Relaxed structures: amorphous SiO2/HfO2 with an oxide layer of 50% P and 50% Sc

Each slab has the added oxide between SiO2 below and HfO2 above. Learned potentials melted, quenched and relaxed it. DFT then relaxed only its middle, for up to 12 steps.

A slab (Hf24O112P4Sc4Si24), relaxed in r2SCAN:
168
Lattice="10.5 0 0 0 10.5 0 0 0 29" pbc="T T F"
O 3.967 4.629 5.014
O 3.258 1.998 5.249
O 1.226 3.705 5.305
O 4.621 7.228 5.346
Si 2.859 3.557 5.609
O 6.643 5.344 5.676
Si 5.016 5.669 5.761
O 6.356 9.007 6.011
O 9.648 1.973 6.077
O 9.304 4.615 6.057
O 8.404 7.239 6.114
O 3.869 9.921 6.065
O 8.76 9.915 6.238
Si 10.417 3.417 6.287
Si 4.815 8.59 6.28
Si 8.084 5.656 6.441
Si 3.644 0.997 6.495
Si 7.81 8.662 6.643
Si 8.967 0.831 7.026
O 5.014 1.647 7.084
O 2.965 3.715 7.22
O 4.716 5.544 7.338
O 2.458 1.23 7.638
O 7.546 1.38 7.584
O 0.539 3.223 7.806
O 4.599 8.04 7.81
O 2.336 6.853 7.994
O 8.011 5.58 8.07
Si 6.07 1.26 8.231
Si 2.073 2.758 8.172
Si 3.93 6.607 8.236
O 9.85 0.458 8.32
O 7.625 8.585 8.276
O 5.637 10.237 8.6
O 10.43 6.488 8.794
O 0.984 8.976 8.886
Si 1.2 7.415 8.988
Si 9.08 5.722 9.276
O 6.08 2.344 9.447
Si 6.556 9.073 9.378
Si 0.16 10.234 9.479
O 2.632 2.724 9.722
O 9.446 4.247 9.841
O 3.857 6.262 9.88
O 1.215 0.788 9.986
O 6.231 5.024 9.955
O 5.918 7.707 9.979
O 3.901 0.27 10.391
O 8.306 6.599 10.396
Si 2.638 1.259 10.534
O 1.646 7.429 10.532
Si 6.173 3.515 10.585
Si 6.694 6.418 10.651
O 7.288 9.617 10.736
O 9.788 9.924 10.815
Si 2.968 6.788 11.125
Si 9.17 3.597 11.317
O 7.569 3.429 11.459
O 4.925 3.436 11.576
O 9.825 2.185 11.689
Si 8.521 9.743 11.802
O 2.18 5.719 12.129
O 2.404 0.863 12.172
O 6.459 6.429 12.223
Sc 4.074 10.114 12.216
O 9.953 4.728 12.284
O 3.585 7.782 12.289
O 1.674 3.268 12.505
Si 1.008 4.67 12.71
O 7.882 0.326 12.849
O 5.268 1.027 12.914
Sc 0.688 1.627 12.931
O 9.187 8.695 12.921
Sc 4.742 3.47 13.473
O 5.85 9.159 13.541
Si 6.445 0.179 13.621
O 4.263 5.462 13.817
Sc 5.841 7.076 13.882
Hf 2.647 6.737 14.01
O 1.095 8.129 14.051
O 1.14 5.271 14.245
Si 10.195 8.912 14.2
O 3.426 2.242 14.546
O 6.466 3.211 14.522
O 10.396 0.012 14.551
O 0.845 2.629 14.912
O 6.652 0.785 15.154
O 7.383 6.792 15.237
O 4.266 7.52 15.292
O 8.634 2.247 15.428
P 7.104 2.26 15.523
P 2.331 2.349 15.559
O 9.35 8.351 15.584
O 2.457 6.25 16.114
P 8.589 7.053 16.089
O 9.58 5.897 16.17
O 1.965 1.108 16.331
Hf 10.251 1.271 16.269
Hf 0.865 4.784 16.279
O 2.53 3.613 16.408
P 3.951 6.586 16.507
O 4.812 5.35 16.666
O 6.648 2.624 16.94
O 10.431 3.156 17.308
O 8.401 0.458 17.602
O 8.17 7.459 17.562
O 3.976 7.467 17.741
O 0.343 0.17 17.872
O 0.439 8.111 18.029
O 4.196 2.018 18.1
Hf 5.265 3.708 18.159
O 1.171 5.289 18.25
Hf 9.337 9.233 18.304
O 6.817 4.875 18.787
Hf 0.189 3.688 19.195
O 3.992 4.816 19.247
Hf 7.736 1.127 19.436
Hf 0.58 6.826 19.437
O 6.197 10.368 19.416
Hf 7.731 6.352 19.541
Hf 4.493 0.83 19.567
Hf 4.172 6.67 19.593
Hf 0.986 0.6 19.716
O 9.556 5.316 19.684
O 1.718 2.494 19.818
O 2.726 10.336 19.773
O 5.964 2.454 19.951
O 9.301 2.51 19.983
O 5.994 7.414 20.013
O 9.279 7.822 19.988
O 9.377 10.37 19.967
O 2.386 7.464 20.087
O 0.633 1.241 21.677
O 4.138 1.241 21.682
O 7.634 1.243 21.68
O 0.636 6.49 21.677
O 4.137 6.492 21.68
O 7.631 6.492 21.682
O 0.637 3.766 21.872
O 4.138 3.768 21.873
O 7.632 3.769 21.874
O 0.635 9.018 21.872
O 4.138 9.018 21.873
O 7.633 9.02 21.872
Hf 2.388 2.652 22.16
Hf 5.885 2.651 22.164
Hf 9.384 2.653 22.162
Hf 2.386 7.904 22.159
Hf 5.886 7.901 22.163
Hf 9.385 7.904 22.162
Hf 0.637 5.238 23.261
Hf 4.137 5.238 23.264
Hf 7.634 5.237 23.266
Hf 0.636 10.491 23.262
Hf 4.138 10.487 23.264
Hf 7.636 10.489 23.264
O 2.382 1.284 23.634
O 5.889 1.282 23.64
O 9.388 1.282 23.637
O 2.383 6.532 23.631
O 5.886 6.531 23.638
O 9.387 6.529 23.632
O 2.389 4.09 23.688
O 5.884 4.088 23.695
O 9.385 4.088 23.688
O 2.388 9.342 23.686
O 5.886 9.339 23.691
O 9.385 9.34 23.688

A slab (Hf24O112P4Sc4Si24), relaxed in r2SCAN:
168
Lattice="10.5 0 0 0 10.5 0 0 0 30" pbc="T T F"
O 2.502 4.258 5.367
O 5.231 5.897 5.589
O 10.445 3.09 5.785
Si 3.899 4.96 6.016
O 7.493 2.953 6.211
O 7.966 6.501 6.246
O 4.702 3.563 6.344
Si 1.437 3.488 6.38
Si 9.06 3.06 6.726
Si 6.396 6.218 6.733
O 0.376 6.528 6.759
O 2.119 2.193 7.044
O 3.147 6.063 6.989
Si 6.14 3.351 7.093
Si 9.309 6.097 7.129
O 9.16 4.525 7.37
O 5.918 7.503 7.589
O 1.319 4.409 7.74
O 6.425 4.864 7.67
Si 1.668 5.991 7.679
O 9.197 1.808 7.759
O 5.834 2.175 8.163
O 5.696 10.062 8.327
O 3.481 0.656 8.409
Si 2.323 1.757 8.597
O 9.209 6.753 8.577
Si 6.169 8.598 8.748
Si 5.029 0.92 8.827
O 7.749 8.847 8.94
O 0.892 1.212 9.118
Si 9.854 1.72 9.242
O 1.892 6.64 9.159
Si 9.024 8.021 9.518
O 0.035 8.621 9.533
O 2.951 2.808 9.666
O 9.749 3.191 9.918
Si 1.409 7.938 10.105
O 5.484 7.94 10.058
O 9.076 0.682 10.282
O 5.066 1.326 10.399
O 2.261 9.341 10.352
Si 3.82 2.234 10.937
O 8.802 7.597 11.052
Si 9.678 3.553 11.497
Si 5.493 7.179 11.5
O 1.337 7.312 11.615
Si 1.989 10.348 11.63
O 2.893 1.161 11.714
O 9.063 5.008 11.723
O 4.257 6.12 11.654
O 6.76 6.175 11.678
O 4.293 3.466 11.813
O 0.471 0.322 11.921
Si 9.432 0.8 11.888
Si 8.304 6.408 12.023
O 0.676 3.342 12.075
O 8.932 2.306 12.254
Si 3.964 4.846 12.614
O 5.487 8.329 12.607
O 2.385 9.399 12.898
O 2.381 4.877 13.01
Si 1.743 7.867 13.098
O 8.784 10.448 13.16
Si 1.196 3.898 13.493
O 8.529 6.967 13.52
O 0.373 8.059 13.907
O 2.947 7.285 13.953
Sc 4.269 8.751 14.01
O 4.66 4.713 14.057
O 10.419 4.67 14.162
Si 9.488 7.652 14.599
P 8.917 0.099 14.729
O 1.816 2.936 14.663
O 4.065 0.127 14.753
O 10.155 0.842 15.192
O 8.921 9.094 15.224
O 7.658 0.74 15.281
Hf 3.433 4.378 15.592
Si 0.158 5.259 15.674
O 6.843 6.073 15.669
O 4.527 2.326 15.81
O 1.733 5.463 15.759
O 9.809 6.648 15.828
O 7.656 3.617 15.947
O 4.986 8.266 15.875
P 4.11 0.876 16.044
Sc 0.942 2.114 16.473
P 6.989 4.896 16.512
O 3.992 6.047 16.627
Sc 6.829 1.933 16.665
O 2.724 0.682 16.792
O 10.155 4.159 16.776
P 4.143 7.511 16.862
O 5.29 0.377 16.98
O 2.46 3.319 17.097
O 5.626 4.218 17.07
O 2.79 8.209 17.106
O 7.671 5.272 17.944
O 0.364 0.36 18.078
O 7.594 0.394 18.241
O 4.91 7.644 18.257
Hf 2.042 9.692 18.285
O 0.497 2.769 18.605
O 7.534 2.908 18.588
O 7.612 8.33 18.592
Hf 5.961 9.61 18.596
Hf 9.403 4.199 18.721
O 0.49 8.357 18.651
Sc 9.277 9.564 18.731
O 4.215 2.604 18.919
Hf 2.345 3.878 18.94
O 3.968 9.947 19.018
Hf 5.691 4.106 19.118
O 0.933 5.304 19.131
O 3.818 5.194 19.364
O 9.192 5.749 19.989
O 2.049 0.253 20.135
Hf 0.441 1.467 20.125
Hf 7.605 1.559 20.105
Hf 0.486 6.997 20.097
Hf 7.627 7.01 20.089
O 5.912 0.4 20.197
Hf 3.963 1.152 20.219
O 6.059 5.73 20.24
Hf 4.286 6.974 20.151
O 9.277 0.35 20.288
O 9.327 2.956 20.54
O 2.414 7.75 20.501
O 2.266 2.768 20.64
O 9.322 8.19 20.629
O 5.858 8.254 20.587
O 6.033 2.925 20.703
O 0.609 1.707 22.261
O 4.106 1.707 22.262
O 7.608 1.71 22.26
O 0.61 6.958 22.263
O 4.107 6.958 22.264
O 7.611 6.959 22.263
O 0.615 4.235 22.458
O 4.113 4.234 22.457
O 7.614 4.236 22.455
O 0.613 9.483 22.457
O 4.112 9.483 22.457
O 7.613 9.485 22.454
Hf 2.363 3.119 22.747
Hf 5.863 3.12 22.745
Hf 9.363 3.121 22.745
Hf 2.362 8.37 22.749
Hf 5.862 8.371 22.746
Hf 9.362 8.371 22.747
Hf 0.613 0.456 23.845
Hf 4.113 0.456 23.846
Hf 7.614 0.457 23.844
Hf 0.615 5.706 23.848
Hf 4.115 5.704 23.848
Hf 7.614 5.705 23.847
O 2.359 1.749 24.22
O 5.86 1.75 24.216
O 9.36 1.75 24.217
O 2.36 6.999 24.223
O 5.861 7 24.219
O 9.363 7 24.221
O 2.366 4.557 24.272
O 5.865 4.559 24.271
O 9.364 4.559 24.271
O 2.364 9.808 24.271
O 5.864 9.809 24.27
O 9.363 9.809 24.271

A slab (Hf24O112P4Sc4Si24), relaxed in r2SCAN:
168
Lattice="10.5 0 0 0 10.5 0 0 0 29" pbc="T T F"
O 4.016 4.548 5.092
O 1.372 5.433 5.211
O 9.2 5.596 5.164
O 5.059 8.904 5.173
O 6.581 5.103 5.298
O 3.246 7.139 5.271
O 7.426 7.683 5.337
O 7.062 10.428 5.41
O 5.934 2.507 5.456
O 8.515 2.015 5.559
O 2.529 9.743 5.55
O 0.161 3.307 5.732
Si 2.9 5.617 5.679
Si 7.759 6.128 5.746
Si 5.436 4.038 5.763
Si 3.629 8.592 5.843
Si 6.535 8.962 5.839
O 0.315 0.647 5.862
Si 0.003 4.905 5.885
Si 7.073 1.446 5.989
Si 9.963 1.967 6.262
Si 1.467 10.311 6.635
O 2.956 5.472 7.304
O 5.168 4.098 7.378
O 7.894 6.068 7.357
O 0.84 8.974 7.353
O 10.377 5.223 7.484
O 3.792 8.636 7.479
O 6.391 8.9 7.478
O 7.075 1.338 7.608
O 2.117 0.875 7.708
O 5.305 6.587 7.838
O 9.82 1.981 7.882
Si 4.356 5.309 8.103
O 4.625 1.343 8.187
Si 5.158 8.145 8.22
Si 9.157 5.873 8.337
Si 10.428 8.778 8.697
O 9.681 7.347 8.805
O 9.36 9.996 8.751
Si 3.125 1.327 8.855
Si 6.306 1.808 8.909
Si 9.235 1.073 9.139
O 2.639 2.788 9.359
O 6.433 3.329 9.502
O 8.623 4.942 9.561
O 4.051 4.979 9.656
O 7.696 1.231 9.798
O 5.095 8.398 9.784
O 2.976 0.199 10.021
O 0.906 8.918 9.974
O 10.375 1.481 10.249
Si 7.439 4.244 10.43
Si 3.345 3.744 10.482
Si 2.001 9.692 10.838
O 6.567 5.418 11.141
O 4.319 2.728 11.274
Si 4.592 8.648 11.291
O 2.274 4.442 11.499
O 2.984 8.557 11.469
O 8.134 3.375 11.619
Si 0.249 1.328 11.822
O 5.093 10.059 11.837
O 1.291 0.088 11.999
O 5.357 7.544 12.22
O 9.297 1.003 12.453
O 6.748 1.218 12.487
Si 5.917 6.048 12.47
Si 8.085 2.08 12.569
O 0.854 2.614 12.591
Sc 4.749 1.509 12.777
Si 1.729 3.947 12.958
O 4.63 5.171 12.962
Sc 6.514 9.807 13.339
O 7.834 8.319 13.446
O 3.126 3.349 13.73
O 6.951 6.028 13.717
O 5.533 3.037 13.944
O 1.109 4.997 13.963
O 8.322 2.569 14.141
P 4.468 4.089 14.1
O 9.349 6.475 14.217
P 7.978 7.086 14.337
O 5.04 0.132 14.388
O 7.568 0.225 14.921
P 8.404 1.48 15.244
O 0.651 8.512 15.215
O 4.46 4.801 15.411
Hf 0.564 6.442 15.411
O 9.826 1.114 15.542
O 4.649 8.006 15.647
O 1.979 0.491 15.72
Sc 2.841 8.819 15.706
O 7.563 7.343 15.765
O 2.471 6.801 15.925
O 4.065 1.994 16.051
Hf 5.759 0.65 16.303
O 7.571 2.03 16.413
Hf 0.195 9.942 16.571
P 3.058 1.06 16.695
Hf 4.371 6.423 16.66
O 3.937 10.29 16.973
O 10.167 6.155 17.108
O 1.778 9.049 17.527
O 6.436 9.685 17.483
O 1.931 4.26 17.628
Sc 7.531 7.945 17.731
O 9.266 9.13 17.656
O 6.201 4.263 17.819
O 2.414 1.6 17.945
O 9.403 3.648 17.972
O 5.793 6.917 18.046
O 10.414 0.905 18.168
O 5.703 1.529 18.23
Hf 0.718 2.81 18.206
Hf 7.455 2.826 18.368
O 3.31 6.764 18.458
Hf 9.786 5.559 18.996
O 8.084 6.499 19.083
Hf 2.488 5.144 19.338
Hf 2.323 8.389 19.294
Hf 6.163 5.426 19.379
Hf 9.353 10.246 19.441
Hf 5.982 10.399 19.379
O 7.861 1.15 19.465
O 0.995 6.603 19.535
O 7.603 9.145 19.825
O 4.196 9.276 19.817
O 0.764 3.889 19.872
O 7.649 4.06 19.936
O 4.307 4.468 19.853
O 0.633 9.292 19.947
O 2.467 0.055 21.544
O 5.97 0.054 21.541
O 9.466 0.055 21.547
O 2.468 5.303 21.532
O 5.97 5.304 21.532
O 9.468 5.303 21.531
O 2.469 2.774 21.731
O 5.966 2.775 21.732
O 9.467 2.776 21.733
O 2.468 8.029 21.736
O 5.967 8.028 21.735
O 9.468 8.028 21.736
Hf 0.718 3.889 22.013
Hf 4.217 3.888 22.015
Hf 7.716 3.89 22.014
Hf 0.718 9.143 22.028
Hf 4.219 9.141 22.026
Hf 7.718 9.142 22.027
Hf 2.467 1.306 23.126
Hf 5.967 1.303 23.125
Hf 9.466 1.307 23.127
Hf 9.467 6.549 23.118
Hf 2.467 6.55 23.118
Hf 5.967 6.551 23.118
O 0.719 0.009 23.503
O 4.222 0.007 23.5
O 7.716 0.008 23.503
O 4.216 2.449 23.546
O 0.718 2.451 23.543
O 7.715 2.451 23.544
O 0.717 5.255 23.488
O 4.219 5.254 23.488
O 7.72 5.256 23.488
O 0.718 7.695 23.547
O 4.216 7.695 23.548
O 7.715 7.695 23.547

A slab (Hf24O112P4Sc4Si24), relaxed in r2SCAN:
168
Lattice="10.5 0 0 0 10.5 0 0 0 30" pbc="T T F"
O 6.726 3.791 5.385
O 4.233 2.712 5.455
O 1.91 1.123 5.844
O 9.252 4.657 5.881
O 4.84 5.424 6.049
Si 5.255 3.833 6.07
O 0.233 6.815 6.198
O 0.331 9.541 6.22
Si 3.357 1.663 6.371
Si 7.985 3.82 6.413
O 4.16 0.255 6.599
O 8.288 2.269 6.731
O 8.543 8.26 6.674
Si 10.364 5.351 6.837
Si 10.164 8.204 6.833
Si 1.011 0.326 6.946
O 1.026 4.237 6.979
O 6.202 9.382 7.073
O 4.175 7.852 7.205
Si 4.406 6.244 7.415
Si 4.647 9.438 7.452
O 10.489 1.35 7.651
O 2.946 2.609 7.652
O 5.408 3.419 7.667
Si 7.622 9.087 7.727
O 7.623 4.59 7.803
O 3.037 5.492 7.805
Si 8.918 1.454 7.97
Si 2.288 4.052 7.98
O 8.337 10.475 8.063
O 1.908 10.267 8.17
O 9.9 5.67 8.369
O 10.433 8.205 8.447
O 5.475 5.844 8.623
Si 6.268 4.406 8.656
O 4.267 9.809 8.993
O 7.386 8.302 9.112
O 8.599 2.178 9.367
Si 10.288 6.881 9.375
Si 2.772 10.186 9.49
O 2.023 4.085 9.58
O 6.88 3.994 10.123
O 1.208 6.593 10.055
O 2.749 1.097 10.248
O 9.033 7.011 10.478
O 2.219 9.073 10.52
Si 2.079 5.35 10.617
Si 7.52 7.697 10.615
Si 8.06 2.934 10.659
O 3.591 5.842 10.953
O 6.222 6.78 11.096
O 7.122 1.86 11.427
O 9.425 3.337 11.533
O 7.473 8.892 11.728
Si 2.816 1.372 11.837
O 1.212 4.822 11.872
Si 4.744 6.64 11.854
O 4.162 8.18 12.037
Si 2.744 8.936 12.044
O 4.348 1.905 12.058
O 1.507 2.271 12.179
Si 0.401 3.496 12.313
Si 5.902 1.703 12.466
O 2.781 10.448 12.649
O 1.623 8.102 12.901
O 6.226 0.291 13.172
Si 7.166 9.45 13.218
O 4.787 5.931 13.29
O 6.055 3.058 13.384
O 0.185 3.73 13.906
O 8.58 9.566 13.985
O 6.187 8.443 14.137
O 8.125 4.313 14.168
P 1.374 7.782 14.414
O 0.014 7.062 14.488
P 6.896 3.563 14.556
O 2.584 4.256 15.044
O 2.573 7.089 14.983
Sc 4.009 5.601 15.066
O 7.71 6.763 15.117
Si 1.204 3.452 15.186
O 1.089 9.117 15.169
O 1.41 1.871 15.319
O 7.247 2.28 15.415
O 5.972 4.338 15.515
P 6.647 7.796 15.499
Sc 9.255 5.442 15.563
Hf 9.381 8.802 15.642
O 5.432 7.22 16.25
O 7.383 8.878 16.293
Sc 1.538 0.381 16.446
O 0.199 4.014 16.399
O 9.968 10.344 16.752
O 9.621 7.082 16.854
Hf 6.765 2.992 17.174
O 8.267 4.364 17.236
O 3.264 0.689 17.339
O 4.632 3.311 17.364
O 3.607 5.685 17.4
P 4.185 4.481 18.169
O 8.488 1.895 18.272
Hf 9.899 3.52 18.314
O 0.624 1.787 18.394
O 6.014 1.554 18.456
O 3.402 8.793 18.452
O 5.878 8.935 18.549
Hf 4.668 7.292 18.588
O 0.703 8.923 18.616
Hf 4.522 0.072 18.672
O 5.532 5.186 18.69
O 0.262 5.383 18.734
O 8.65 8.937 18.703
Hf 9.747 0.16 18.794
Hf 9.884 7.305 18.792
O 3.199 4.089 19.29
O 8.374 3.776 19.874
O 8.274 6.807 19.92
O 3.095 6.886 19.928
Hf 2.071 8.843 20.039
O 3.125 0.198 20.128
Sc 1.767 1.725 20.121
Hf 7.185 1.849 20.102
Hf 1.71 5.371 20.126
Hf 7.181 8.905 20.076
Hf 7.028 5.222 20.184
O 8.362 0.224 20.329
O 5.795 7.143 20.449
O 0.57 0.115 20.521
O 0.754 3.542 20.509
O 5.851 0.089 20.568
O 5.929 3.504 20.647
O 0.633 7.157 20.57
O 1.777 1.841 22.211
O 7.027 1.843 22.21
O 1.775 5.331 22.212
O 7.026 5.333 22.212
O 1.773 8.832 22.209
O 7.023 8.837 22.207
O 4.5 1.833 22.411
O 9.748 1.835 22.405
O 4.497 5.331 22.412
O 9.747 5.334 22.408
O 4.495 8.829 22.405
O 9.746 8.835 22.399
Hf 0.361 0.085 22.691
Hf 5.609 0.081 22.692
Hf 0.364 3.584 22.695
Hf 5.614 3.583 22.699
Hf 0.36 7.084 22.692
Hf 5.609 7.081 22.695
Hf 3.025 1.831 23.798
Hf 8.275 1.833 23.795
Hf 3.024 5.329 23.8
Hf 8.275 5.334 23.797
Hf 3.022 8.827 23.796
Hf 8.274 8.833 23.791
O 1.727 0.085 24.165
O 4.167 0.076 24.218
O 6.978 0.087 24.164
O 9.419 0.081 24.216
O 1.73 3.584 24.173
O 4.173 3.579 24.224
O 6.981 3.587 24.174
O 9.423 3.582 24.218
O 1.727 7.081 24.168
O 4.168 7.081 24.223
O 6.979 7.088 24.166
O 9.42 7.087 24.217

A slab (Hf24O112P4Sc4Si24), relaxed in r2SCAN:
168
Lattice="10.5 0 0 0 10.5 0 0 0 30" pbc="T T F"
O 2.177 1.953 5.237
O 4.917 3.121 5.499
O 10.025 1.533 5.655
O 7.594 2.522 5.751
O 1.139 9.95 5.757
O 7.888 10.375 5.884
Si 1.027 1.058 6.015
Si 3.613 2.255 6.01
O 4.228 0.771 6.184
Si 8.544 1.323 6.3
Si 6.32 3.353 6.336
O 6.665 4.953 6.344
O 7.317 7.693 6.281
O 0.892 7.412 6.496
O 9.104 5.886 6.617
O 3.289 8.769 6.635
O 0.946 4.78 6.838
Si 1.653 8.799 6.804
Si 7.544 6.204 6.924
Si 7.343 9.203 6.884
Si 0.102 6.146 7.146
Si 4.272 9.977 7.154
O 3.107 3.1 7.31
O 5.803 9.532 7.276
O 1.308 1.248 7.621
O 6.145 2.661 7.815
Si 2.081 4.221 7.845
O 8.712 1.345 7.944
O 3.034 5.487 8.201
O 8.376 9.32 8.164
O 1.35 9.315 8.346
O 3.615 0.023 8.539
O 7.179 6.339 8.503
Si 2.012 0.276 8.732
O 10.498 6.438 8.725
Si 8.544 0.18 9.068
O 1.311 3.649 9.174
Si 6.358 2.159 9.341
O 7.062 0.68 9.514
O 5.146 5.546 9.498
Si 3.581 5.609 9.753
Si 6.306 6.581 9.826
O 4.952 2.034 10.182
O 7.319 3.185 10.168
O 5.924 8.15 10.242
O 9.595 10.412 10.223
O 1.673 0.341 10.288
Si 0.136 6.754 10.317
O 3.29 6.926 10.608
O 0.621 8.278 10.679
Si 1.535 4.016 10.763
O 3.158 4.361 10.759
Si 0.46 9.874 10.873
O 0.958 5.547 10.983
O 9.232 6.662 11.114
O 6.842 5.994 11.22
O 5.859 0.109 11.591
Si 5.696 9.049 11.594
Si 5.09 1.532 11.742
Si 7.612 2.936 11.766
O 0.969 2.983 11.815
O 8.647 1.772 12.045
Si 8.216 5.828 12.016
O 8.385 4.276 12.317
O 4.238 8.805 12.311
O 6.133 2.592 12.431
O 0.7 10.34 12.421
Sc 3.66 6.851 12.541
O 3.739 1.209 12.61
O 6.861 8.579 12.678
Hf 2.612 9.997 13.04
Sc 10.261 1.882 13.068
O 1.992 7.938 13.297
O 5.53 6.59 13.469
O 8.056 6.593 13.493
P 6.771 7.432 13.711
O 0.946 5.447 14.055
O 9.512 0.608 14.479
O 3.305 6.28 14.542
Si 1.752 6.787 14.483
O 10.243 3.166 14.703
O 2.388 0.09 14.833
O 2.39 3.236 14.789
O 5.264 0.433 14.985
Si 1.052 4.086 14.989
O 6.675 7.949 15.132
Hf 3.854 1.854 15.197
O 7.82 3.865 15.312
O 5.318 3.281 15.431
O 1.146 7.437 15.792
P 9.415 0.208 15.925
Sc 4.74 6.801 15.98
O 3.963 8.733 16.134
P 6.533 3.797 16.167
O 10.441 9.649 16.284
Hf 5.941 9.692 16.289
O 7.956 10.339 16.254
O 0.616 4.54 16.528
Hf 1.967 9.259 16.537
O 6.239 5.269 16.57
Hf 9.266 3.431 16.697
O 9.865 1.437 16.864
O 3.581 1.552 17.018
O 3.443 6.173 17.232
O 7.072 2.884 17.322
O 5.914 7.813 17.647
O 9.041 5.097 17.802
Hf 0.302 6.28 17.941
Sc 7.453 6.399 17.971
O 9.054 7.642 17.967
O 1.612 7.891 18.062
O 5.72 10.48 18.101
O 1.831 10.393 18.232
P 3.438 5.628 18.66
O 8.784 0.006 18.803
O 4.611 4.738 18.872
O 1.97 5.201 18.894
Hf 3.576 1.15 18.975
Hf 7.178 1.341 18.951
O 9.002 2.561 19.017
Hf 0.065 1.023 19.052
O 1.807 2.241 19.261
O 5.328 2.173 19.381
Hf 5.523 8.517 19.586
O 3.614 6.878 19.715
Hf 8.899 8.655 19.731
O 7.091 6.904 19.836
Hf 1.925 8.692 19.809
O 3.751 9.63 19.757
O 0.068 6.902 19.874
O 7.049 9.502 20.146
O 0.198 9.649 20.084
O 7.097 4.241 20.75
O 0.076 4.249 20.79
O 7.281 1.69 20.95
O 3.512 1.677 21.013
O 10.481 1.684 20.99
O 3.551 4.191 21.024
Hf 1.81 3.237 21.17
Hf 5.316 3.275 21.158
Hf 8.849 3.28 21.198
O 1.825 7.697 21.606
O 5.327 7.697 21.601
O 8.839 7.693 21.605
Hf 0.097 6.16 21.805
Hf 3.597 6.163 21.803
Hf 7.101 6.161 21.803
O 1.846 5.174 22.302
O 5.347 5.177 22.3
O 8.845 5.17 22.31
O 1.83 10.268 22.283
O 5.335 10.269 22.271
O 8.83 10.264 22.286
Hf 0.075 0.866 22.83
Hf 3.577 0.869 22.82
Hf 7.078 0.868 22.832
O 1.835 2.204 22.985
O 5.334 2.204 22.987
O 8.836 2.2 23.003
Hf 1.832 8.6 23.412
Hf 5.333 8.605 23.407
Hf 8.836 8.596 23.413
O 0.087 7.346 23.55
O 3.586 7.349 23.544
O 7.087 7.351 23.541
O 0.082 9.786 24.132
O 3.588 9.791 24.123
O 7.076 9.789 24.132
